Relaxed crystal structures

Ba2MnH6 (Fm-3m), relaxed in r2SCAN:
{"group": "Fm-3m", "cell": {"a": 7.929}, "sites": [["Ba", "8c", 0.25, 0.25, 0.25], ["Mn", "4a", 0, 0, 0], ["H", "24e", 0.2124, 0, 0]]}

MnPt6Zn (Fm-3m), relaxed in r2SCAN:
{"group": "Fm-3m", "cell": {"a": 7.805}, "sites": [["Mn", "4a", 0, 0, 0], ["Zn", "4b", 0.5, 0.5, 0.5], ["Pt", "24d", 0, 0.25, 0.25]]}

YMnPd2 (Fm-3m), relaxed in r2SCAN:
{"group": "Fm-3m", "cell": {"a": 6.646}, "sites": [["Pd", "8c", 0.25, 0.25, 0.25], ["Mn", "4a", 0, 0, 0], ["Y", "4b", 0.5, 0.5, 0.5]]}

Au2MnIn (Fm-3m), relaxed in r2SCAN:
{"group": "Fm-3m", "cell": {"a": 6.604}, "sites": [["Au", "8c", 0.25, 0.25, 0.25], ["Mn", "4a", 0, 0, 0], ["In", "4b", 0.5, 0.5, 0.5]]}

MgMnAu2 (Fm-3m), relaxed in r2SCAN:
{"group": "Fm-3m", "cell": {"a": 6.47}, "sites": [["Au", "8c", 0.25, 0.25, 0.25], ["Mn", "4a", 0, 0, 0], ["Mg", "4b", 0.5, 0.5, 0.5]]}

Pd2MnPb (Fm-3m), relaxed in r2SCAN:
{"group": "Fm-3m", "cell": {"a": 6.514}, "sites": [["Pd", "8c", 0.25, 0.25, 0.25], ["Mn", "4a", 0, 0, 0], ["Pb", "4b", 0.5, 0.5, 0.5]]}

ScMnPd2 (Fm-3m), relaxed in r2SCAN:
{"group": "Fm-3m", "cell": {"a": 6.404}, "sites": [["Pd", "8c", 0.25, 0.25, 0.25], ["Mn", "4a", 0, 0, 0], ["Sc", "4b", 0.5, 0.5, 0.5]]}
